Relaxed structures from a DFT study of F at the coincidence interface of Mo(110) with bcc Ta(110)

They can include metastable forms and reference structures, such as a clean host or a free molecule. Learned potentials proposed many of the starting structures, and made any amorphous part.

A periodic cell (FMo54Ta32), relaxed in r2SCAN with the first 17 atoms held:
87
Lattice="8.1857 0 0 -2.7286 7.7175 0 -0.6268 1.2572 22.9193" pbc="T T T"
Ta 3.364 1.287 19.558
Ta 6.138 2.074 19.581
Ta 0.764 3.126 19.567
Ta 3.575 4.18 19.581
Ta -1.836 4.964 19.558
Ta 0.819 6.128 19.581
Ta 3.491 6.987 19.611
Ta -2.021 7.843 19.581
Mo 5.173 5.881 21.932
Mo 1.683 8.348 21.932
Mo 3.439 3.192 22.01
Mo 6.141 3.328 22.01
Mo -0.281 5.822 22.01
Mo 2.494 5.797 21.977
Mo -1.053 8.415 22.01
Mo 4.36 8.436 21.977
Mo 0.693 3.268 22.154
Mo 0.421 0.725 1.313
Mo 3.187 0.7 1.302
Mo 5.893 0.725 1.312
Mo -0.527 3.328 1.302
Mo 2.242 3.296 1.312
Mo 4.958 3.306 1.321
Mo -1.405 5.882 1.315
Mo 1.34 5.859 1.313
Mo 4.061 5.871 1.288
Mo 1.334 2.018 3.522
Mo 4.064 2.019 3.524
Mo 6.791 2.015 3.528
Mo 0.426 4.593 3.525
Mo 3.152 4.591 3.533
Mo 5.875 4.593 3.527
Mo -0.486 7.161 3.522
Mo 2.248 7.16 3.526
Mo 4.972 7.163 3.532
Mo 0.427 0.737 5.76
Mo 3.157 0.737 5.759
Mo 5.88 0.741 5.763
Mo -0.482 3.311 5.758
Mo 2.25 3.308 5.763
Mo 4.975 3.31 5.765
Mo -1.392 5.881 5.764
Mo 1.336 5.885 5.76
Mo 4.064 5.885 5.756
Mo 1.342 2.026 7.993
Mo 4.07 2.03 8.006
Mo 6.799 2.023 7.992
Mo 0.43 4.599 7.974
Mo 3.152 4.6 7.988
Mo 5.887 4.601 7.988
Mo -0.481 7.175 7.971
Mo 2.248 7.176 7.993
Mo 4.979 7.174 7.973
Mo 0.447 0.711 10.198
Mo 5.913 0.74 10.212
Mo 3.184 0.769 10.207
Mo -0.487 3.291 10.182
Mo 2.229 3.33 10.208
Mo 5.002 3.345 10.248
Mo -1.384 5.884 10.191
Mo 1.3 5.897 10.189
Mo 4.052 5.885 10.157
Ta 6.948 1.927 12.536
Ta 1.439 2.032 12.527
Ta 4.188 2.158 12.481
Ta 0.106 4.556 12.488
Ta 2.959 4.676 12.459
Ta 5.06 6.897 12.471
Ta 2.244 7.257 12.506
Ta -0.447 7.199 12.554
F 4.908 4.817 13.386
Ta -1.831 5.122 14.95
Ta 0.857 5.996 14.943
Ta -2.05 7.994 14.937
Ta 3.407 1.122 14.955
Ta 0.685 3.155 15.015
Ta 3.495 7.004 15.043
Ta 6.114 2.123 15.095
Ta 3.492 3.966 15.092
Ta 4.895 6 17.242
Ta 7.562 1.174 17.295
Ta 2.087 2.15 17.28
Ta 4.857 3.117 17.27
Ta -0.575 4.088 17.276
Ta 2.141 5.046 17.29
Ta -0.606 6.966 17.257
Ta 2.098 7.929 17.279

A periodic cell (FMo55Ta32), relaxed in r2SCAN with the first 17 atoms held:
88
Lattice="8.1857 0 0 -2.7286 7.7175 0 -0.6268 1.2572 22.9193" pbc="T T T"
Ta 3.364 1.287 19.558
Ta 6.138 2.074 19.581
Ta 0.764 3.126 19.567
Ta 3.575 4.18 19.581
Ta -1.836 4.964 19.558
Ta 0.819 6.128 19.581
Ta 3.491 6.987 19.611
Ta -2.021 7.843 19.581
Mo 5.173 5.881 21.932
Mo 1.683 8.348 21.932
Mo 3.439 3.192 22.01
Mo 6.141 3.328 22.01
Mo -0.281 5.822 22.01
Mo 2.494 5.797 21.977
Mo -1.053 8.415 22.01
Mo 4.36 8.436 21.977
Mo 0.693 3.268 22.154
Mo 0.419 0.71 1.303
Mo 3.185 0.683 1.287
Mo 5.891 0.709 1.3
Mo -0.532 3.313 1.293
Mo 2.238 3.282 1.3
Mo 4.954 3.291 1.31
Mo 1.338 5.842 1.304
Mo -1.409 5.866 1.302
Mo 4.059 5.855 1.278
Mo 1.333 1.991 3.5
Mo 4.061 1.992 3.503
Mo 6.787 1.988 3.507
Mo 0.422 4.566 3.503
Mo 3.149 4.564 3.516
Mo 5.872 4.565 3.507
Mo -0.489 7.133 3.501
Mo 2.244 7.134 3.505
Mo 4.968 7.134 3.51
Mo 0.421 0.697 5.73
Mo 3.155 0.698 5.735
Mo 5.879 0.696 5.731
Mo -0.487 3.273 5.73
Mo 2.243 3.274 5.731
Mo 4.967 3.273 5.734
Mo -1.395 5.842 5.734
Mo 1.336 5.842 5.734
Mo 4.059 5.842 5.729
Mo 1.332 1.974 7.939
Mo 6.781 1.985 7.943
Mo -0.473 7.12 7.932
Mo 4.979 7.126 7.939
Mo 4.065 1.97 7.951
Mo 0.42 4.558 7.955
Mo 3.15 4.551 7.962
Mo 5.887 4.55 7.957
Mo 2.242 7.124 7.959
Mo 0.441 0.672 10.031
Mo 3.154 0.699 10.166
Mo 5.882 0.663 10.162
Mo -0.463 3.262 10.153
Mo 2.241 3.261 10.154
Mo 4.988 3.257 10.169
Mo -1.404 5.828 10.165
Mo 4.062 5.828 10.156
Mo 1.297 5.854 10.178
F -2.298 8.365 12.233
Ta 6.891 1.918 12.472
Ta 4.192 2.063 12.462
Mo 5.863 4.329 12.456
Ta 0.287 4.573 12.506
Ta 3.008 4.639 12.462
Ta 2.178 7.202 12.533
Ta 1.625 2.244 12.628
Ta 4.857 6.654 12.607
Ta -0.485 7.111 12.619
Ta 3.387 1.125 14.99
Ta 6.081 2.205 15.029
Ta 3.617 4.021 15.011
Ta -1.86 5.185 14.957
Ta 0.871 6.019 14.969
Ta 0.702 3.175 15.059
Ta 3.514 7 15.062
Ta -2.067 8.048 15.112
Ta 7.549 1.206 17.318
Ta 2.098 2.169 17.31
Ta 4.852 3.135 17.272
Ta -0.581 4.101 17.279
Ta 2.16 5.057 17.294
Ta 4.884 6.022 17.291
Ta -0.599 6.993 17.297
Ta 2.104 7.944 17.286

A periodic cell (FMo55Ta32), relaxed in r2SCAN with the first 17 atoms held:
88
Lattice="8.1857 0 0 -2.7286 7.7175 0 -0.6268 1.2572 22.9193" pbc="T T T"
Ta 3.364 1.287 19.558
Ta 6.138 2.074 19.581
Ta 0.764 3.126 19.567
Ta 3.575 4.18 19.581
Ta -1.836 4.964 19.558
Ta 0.819 6.128 19.581
Ta 3.491 6.987 19.611
Ta -2.021 7.843 19.581
Mo 5.173 5.881 21.932
Mo 1.683 8.348 21.932
Mo 3.439 3.192 22.01
Mo 6.141 3.328 22.01
Mo -0.281 5.822 22.01
Mo 2.494 5.797 21.977
Mo -1.053 8.415 22.01
Mo 4.36 8.436 21.977
Mo 0.693 3.268 22.154
Mo 0.409 0.719 1.303
Mo 3.176 0.691 1.289
Mo 5.882 0.716 1.3
Mo -0.539 3.321 1.292
Mo 2.23 3.291 1.301
Mo 4.948 3.297 1.31
Mo -1.418 5.875 1.303
Mo 1.329 5.851 1.303
Mo 4.05 5.864 1.278
Mo 1.317 2.003 3.502
Mo 4.043 2.008 3.504
Mo 6.772 2.002 3.512
Mo 0.406 4.579 3.503
Mo 3.134 4.577 3.513
Mo 5.854 4.58 3.507
Mo -0.507 7.148 3.503
Mo 2.229 7.148 3.505
Mo 4.953 7.148 3.511
Mo 0.396 0.719 5.735
Mo 3.129 0.718 5.736
Mo 5.857 0.718 5.73
Mo -0.513 3.289 5.73
Mo 2.217 3.291 5.732
Mo 4.95 3.288 5.735
Mo -1.42 5.862 5.735
Mo 1.31 5.862 5.73
Mo 4.038 5.866 5.731
Mo 0.393 4.583 7.941
Mo 3.131 4.567 7.945
Mo 2.208 7.146 7.941
Mo -0.522 7.157 7.933
Mo 1.305 2.001 7.96
Mo 4.025 2.003 7.95
Mo 6.764 2.002 7.961
Mo 5.848 4.582 7.959
Mo 4.951 7.147 7.957
Mo 1.28 5.87 10.039
Mo 0.422 0.689 10.176
Mo 3.128 0.719 10.168
Mo 5.85 0.714 10.152
Mo -0.522 3.289 10.157
Mo 2.186 3.279 10.164
Mo 4.929 3.301 10.17
Mo -1.43 5.847 10.167
Mo 4.019 5.88 10.156
F 1.258 5.843 12.251
Ta 6.892 1.891 12.459
Ta 1.399 1.968 12.54
Ta 4.069 2.153 12.463
Mo 5.652 4.484 12.46
Ta 3.037 4.65 12.475
Ta 5.014 7.027 12.494
Ta -0.012 4.304 12.623
Ta -0.522 7.143 12.617
Ta 2.369 7.508 12.615
Ta 3.449 1.087 14.989
Ta 6.106 2.246 15.008
Ta 3.598 3.991 15.033
Ta -1.857 5.195 14.961
Ta 3.574 6.94 15.043
Ta -2.003 8.035 14.968
Ta 0.782 3.152 15.08
Ta 0.914 5.984 15.114
Ta 7.558 1.202 17.286
Ta 2.111 2.155 17.299
Ta 4.877 3.118 17.273
Ta -0.572 4.094 17.291
Ta 2.174 5.057 17.324
Ta 4.895 6.028 17.28
Ta -0.583 6.985 17.297
Ta 2.127 7.947 17.299

A periodic cell (FMo55Ta32), relaxed in r2SCAN with the first 17 atoms held:
88
Lattice="8.1857 0 0 -2.7286 7.7175 0 -0.6268 1.2572 22.9193" pbc="T T T"
Ta 3.364 1.287 19.558
Ta 6.138 2.074 19.581
Ta 0.764 3.126 19.567
Ta 3.575 4.18 19.581
Ta -1.836 4.964 19.558
Ta 0.819 6.128 19.581
Ta 3.491 6.987 19.611
Ta -2.021 7.843 19.581
Mo 5.173 5.881 21.932
Mo 1.683 8.348 21.932
Mo 3.439 3.192 22.01
Mo 6.141 3.328 22.01
Mo -0.281 5.822 22.01
Mo 2.494 5.797 21.977
Mo -1.053 8.415 22.01
Mo 4.36 8.436 21.977
Mo 0.693 3.268 22.154
Mo 0.419 0.721 1.3
Mo 3.186 0.693 1.288
Mo 5.891 0.719 1.298
Mo -0.532 3.324 1.294
Mo 2.238 3.291 1.299
Mo 4.955 3.3 1.306
Mo -1.408 5.876 1.301
Mo 1.339 5.854 1.3
Mo 4.061 5.864 1.279
Mo 1.332 2.007 3.501
Mo 4.062 2.012 3.498
Mo 6.789 2.004 3.504
Mo 0.424 4.582 3.501
Mo 3.149 4.582 3.508
Mo 5.872 4.584 3.511
Mo -0.491 7.149 3.495
Mo 2.246 7.149 3.505
Mo 4.967 7.153 3.508
Mo 0.42 0.72 5.73
Mo 3.153 0.722 5.724
Mo 5.88 0.723 5.728
Mo -0.491 3.299 5.731
Mo 2.243 3.297 5.729
Mo 4.973 3.297 5.727
Mo -1.397 5.865 5.727
Mo 1.333 5.865 5.728
Mo 4.065 5.866 5.731
Mo 1.321 2.019 7.932
Mo 4.062 2.009 7.925
Mo 2.257 7.145 7.932
Mo -0.484 7.154 7.919
Mo 6.795 2.005 7.963
Mo 0.426 4.577 7.95
Mo 3.149 4.584 7.963
Mo 5.882 4.583 7.96
Mo 4.968 7.155 7.952
Mo 3.153 0.721 9.962
Mo -1.395 5.864 10.149
Mo 0.427 0.696 10.164
Mo 5.897 0.723 10.173
Mo -0.472 3.28 10.164
Mo 2.24 3.308 10.173
Mo 4.967 3.285 10.178
Mo 1.305 5.86 10.167
Mo 4.044 5.873 10.164
F 3.145 0.713 12.06
Mo 5.831 4.505 12.376
Ta 6.949 1.948 12.508
Ta 0.328 4.501 12.506
Ta 3.05 4.711 12.507
Ta 4.937 7.034 12.497
Ta 1.424 2.008 12.574
Ta 4.282 2.318 12.639
Ta 2.212 7.239 12.563
Ta -0.691 6.856 12.737
Ta -1.909 5.12 14.934
Ta 0.73 3.141 15.04
Ta 0.859 5.996 14.992
Ta 3.523 6.959 15.023
Ta -2.031 8.014 14.992
Ta 3.419 1.117 15.095
Ta 6.101 2.166 15.075
Ta 3.543 4.004 15.079
Ta 7.558 1.184 17.303
Ta 2.091 2.158 17.319
Ta 4.86 3.12 17.283
Ta -0.581 4.087 17.275
Ta 2.145 5.059 17.31
Ta 4.88 6.02 17.273
Ta -0.604 6.974 17.295
Ta 2.114 7.931 17.308

A periodic cell (FMo55Ta32), relaxed in r2SCAN with the first 17 atoms held:
88
Lattice="8.1857 0 0 -2.7286 7.7175 0 -0.6268 1.2572 22.9193" pbc="T T T"
Ta 3.364 1.287 19.558
Ta 6.138 2.074 19.581
Ta 0.764 3.126 19.567
Ta 3.575 4.18 19.581
Ta -1.836 4.964 19.558
Ta 0.819 6.128 19.581
Ta 3.491 6.987 19.611
Ta -2.021 7.843 19.581
Mo 5.173 5.881 21.932
Mo 1.683 8.348 21.932
Mo 3.439 3.192 22.01
Mo 6.141 3.328 22.01
Mo -0.281 5.822 22.01
Mo 2.494 5.797 21.977
Mo -1.053 8.415 22.01
Mo 4.36 8.436 21.977
Mo 0.693 3.268 22.154
Mo 0.416 0.722 1.299
Mo 3.184 0.693 1.287
Mo 5.891 0.718 1.298
Mo -0.531 3.323 1.287
Mo 2.237 3.293 1.297
Mo 4.955 3.301 1.304
Mo -1.411 5.877 1.301
Mo 1.334 5.854 1.296
Mo 4.057 5.866 1.274
Mo 1.328 2.008 3.495
Mo 4.058 2.011 3.495
Mo 6.784 2.009 3.5
Mo 0.42 4.585 3.497
Mo 3.148 4.585 3.5
Mo 5.87 4.584 3.499
Mo -0.492 7.151 3.493
Mo 2.243 7.152 3.501
Mo 4.97 7.153 3.509
Mo 0.41 0.724 5.72
Mo 3.149 0.72 5.721
Mo 5.883 0.719 5.714
Mo -0.495 3.3 5.725
Mo 2.24 3.299 5.711
Mo 4.971 3.299 5.718
Mo -1.398 5.874 5.726
Mo 1.328 5.871 5.723
Mo 4.056 5.88 5.719
Mo 1.329 2.006 7.917
Mo 4.081 1.992 7.896
Mo 0.41 4.595 7.939
Mo 3.155 4.59 7.917
Mo 5.872 4.605 7.946
Mo -0.497 7.16 7.929
Mo 6.784 2.019 7.956
Mo 2.235 7.161 7.95
Mo 4.97 7.163 7.952
Mo 2.34 3.227 9.941
Mo -0.549 3.303 10.117
Mo 1.286 5.943 10.131
Mo 0.44 0.728 10.172
Mo 3.145 0.722 10.162
Mo 5.881 0.732 10.158
Mo 4.966 3.317 10.167
Mo -1.409 5.869 10.177
Mo 4.022 5.891 10.167
F 1.561 3.832 11.727
Ta 6.854 1.981 12.43
Ta 4.106 2.122 12.462
Mo 5.669 4.543 12.465
Ta 4.987 7.12 12.468
Ta 2.195 7.303 12.526
Ta 1.367 1.923 12.639
Ta 3.096 4.843 12.639
Ta -0.506 7.148 12.578
Ta -0.016 4.596 12.797
Ta 3.412 1.091 14.976
Ta 6.089 2.235 15.015
Ta -1.903 5.215 14.983
Ta 0.925 6.005 15.018
Ta 3.557 6.937 15.012
Ta -2.05 8.052 15.005
Ta 0.735 3.153 15.132
Ta 3.576 3.939 15.083
Ta 7.54 1.2 17.299
Ta 2.097 2.147 17.318
Ta 4.871 3.109 17.286
Ta -0.584 4.097 17.31
Ta 2.166 5.051 17.322
Ta 4.881 6.021 17.291
Ta -0.593 6.981 17.294
Ta 2.109 7.929 17.284

A periodic cell (FMo55Ta32), relaxed in r2SCAN with the first 17 atoms held:
88
Lattice="8.1857 0 0 -2.7286 7.7175 0 -0.6268 1.2572 22.9193" pbc="T T T"
Ta 3.364 1.287 19.558
Ta 6.138 2.074 19.581
Ta 0.764 3.126 19.567
Ta 3.575 4.18 19.581
Ta -1.836 4.964 19.558
Ta 0.819 6.128 19.581
Ta 3.491 6.987 19.611
Ta -2.021 7.843 19.581
Mo 5.173 5.881 21.932
Mo 1.683 8.348 21.932
Mo 3.439 3.192 22.01
Mo 6.141 3.328 22.01
Mo -0.281 5.822 22.01
Mo 2.494 5.797 21.977
Mo -1.053 8.415 22.01
Mo 4.36 8.436 21.977
Mo 0.693 3.268 22.154
Mo 0.42 0.718 1.296
Mo 3.185 0.691 1.286
Mo 5.891 0.717 1.297
Mo -0.531 3.321 1.288
Mo 2.237 3.292 1.299
Mo 4.955 3.3 1.304
Mo -1.408 5.874 1.302
Mo 1.339 5.852 1.298
Mo 4.06 5.864 1.273
Mo 1.333 2.004 3.496
Mo 4.06 2.009 3.496
Mo 6.79 2.004 3.495
Mo 0.42 4.584 3.503
Mo 3.15 4.578 3.505
Mo 5.872 4.581 3.5
Mo -0.49 7.149 3.493
Mo 2.245 7.146 3.498
Mo 4.97 7.15 3.506
Mo 0.424 0.719 5.726
Mo 3.151 0.717 5.722
Mo 5.879 0.72 5.712
Mo -0.478 3.294 5.72
Mo 2.235 3.3 5.716
Mo 4.971 3.297 5.717
Mo -1.392 5.867 5.728
Mo 1.335 5.857 5.719
Mo 4.064 5.865 5.725
Mo 4.037 2.022 7.897
Mo 6.793 2.016 7.916
Mo 5.901 4.582 7.944
Mo -0.478 7.146 7.932
Mo 2.241 7.149 7.92
Mo 4.984 7.144 7.941
Mo 1.338 2.002 7.951
Mo 0.429 4.582 7.951
Mo 3.16 4.575 7.957
Mo 5.779 0.793 9.943
Mo 0.508 0.706 10.129
Mo 4.088 5.811 10.122
Mo 3.152 0.717 10.163
Mo -0.453 3.268 10.169
Mo 2.248 3.299 10.158
Mo 4.989 3.298 10.167
Mo -1.389 5.856 10.175
Mo 1.331 5.883 10.175
F 3.885 7.979 11.728
Ta 3.097 4.634 12.441
Ta 1.488 2.011 12.528
Ta 4.15 2.089 12.462
Mo 5.909 4.363 12.461
Ta 0.381 4.582 12.477
Ta 7.059 2.043 12.642
Ta -0.478 7.131 12.579
Ta 2.152 7.162 12.634
Ta 5.143 6.744 12.78
Ta 3.4 1.1 14.979
Ta 0.709 3.164 15.026
Ta 3.632 4.01 15.021
Ta -1.807 5.152 14.973
Ta 0.911 5.985 15.006
Ta -2.043 8.073 15.017
Ta 6.038 2.16 15.081
Ta 3.537 6.956 15.117
Ta 7.549 1.203 17.317
Ta 2.095 2.156 17.299
Ta 4.851 3.13 17.288
Ta -0.575 4.087 17.291
Ta 2.172 5.042 17.306
Ta 4.897 6.018 17.311
Ta -0.599 6.982 17.294
Ta 2.1 7.935 17.309

A periodic cell (FMo54Ta32), relaxed in r2SCAN with the first 17 atoms held:
87
Lattice="8.1857 0 0 -2.7286 7.7175 0 -0.6268 1.2572 22.9193" pbc="T T T"
Ta 3.364 1.287 19.558
Ta 6.138 2.074 19.581
Ta 0.764 3.126 19.567
Ta 3.575 4.18 19.581
Ta -1.836 4.964 19.558
Ta 0.819 6.128 19.581
Ta 3.491 6.987 19.611
Ta -2.021 7.843 19.581
Mo 5.173 5.881 21.932
Mo 1.683 8.348 21.932
Mo 3.439 3.192 22.01
Mo 6.141 3.328 22.01
Mo -0.281 5.822 22.01
Mo 2.494 5.797 21.977
Mo -1.053 8.415 22.01
Mo 4.36 8.436 21.977
Mo 0.693 3.268 22.154
Mo 0.432 0.738 1.316
Mo 3.2 0.712 1.302
Mo 5.905 0.739 1.315
Mo -0.515 3.341 1.303
Mo 2.253 3.308 1.314
Mo 4.971 3.32 1.321
Mo -1.392 5.895 1.32
Mo 1.353 5.872 1.316
Mo 4.075 5.884 1.288
Mo 1.355 2.038 3.523
Mo 4.083 2.04 3.529
Mo 6.811 2.037 3.532
Mo 0.448 4.613 3.529
Mo 3.173 4.612 3.537
Mo 5.896 4.614 3.53
Mo -0.465 7.182 3.525
Mo 2.27 7.18 3.527
Mo 4.992 7.184 3.538
Mo 0.459 0.767 5.767
Mo 3.189 0.77 5.761
Mo 5.909 0.772 5.766
Mo -0.451 3.339 5.761
Mo 2.282 3.338 5.767
Mo 5.005 3.34 5.77
Mo -1.362 5.911 5.768
Mo 1.367 5.915 5.765
Mo 4.093 5.915 5.761
Mo 1.384 2.066 8.004
Mo 4.108 2.068 8.005
Mo 6.837 2.063 7.995
Mo 0.481 4.632 7.977
Mo 3.193 4.64 7.996
Mo 5.924 4.639 7.994
Mo -0.446 7.205 7.99
Mo 2.284 7.216 8.005
Mo 5.006 7.223 7.977
Mo -1.336 5.944 10.119
Mo 0.493 0.769 10.203
Mo 3.224 0.818 10.229
Mo 5.942 0.812 10.225
Mo -0.415 3.337 10.188
Mo 2.313 3.377 10.224
Mo 1.359 5.943 10.206
Mo 4.083 5.943 10.188
Mo 5.054 3.405 10.251
Ta 0.325 4.614 12.449
Ta 5.047 7.059 12.443
Ta 6.984 2.045 12.528
Ta 3.134 4.774 12.53
Ta 2.268 7.347 12.546
Ta 1.514 2.092 12.55
Ta 4.256 2.275 12.556
Ta -0.399 7.267 12.578
F -1.763 5.328 12.715
Ta 6.206 5.011 14.83
Ta 3.381 1.065 14.966
Ta 0.605 3.147 15.006
Ta 0.856 5.98 14.98
Ta 3.574 6.832 14.995
Ta -2.045 8.003 14.982
Ta 6.065 2.056 15.085
Ta 3.468 3.927 15.089
Ta 7.545 1.153 17.293
Ta 2.063 2.131 17.296
Ta 4.847 3.099 17.284
Ta -0.626 4.074 17.251
Ta 2.122 5.039 17.299
Ta 4.883 5.971 17.251
Ta -0.619 6.955 17.271
Ta 2.096 7.899 17.281
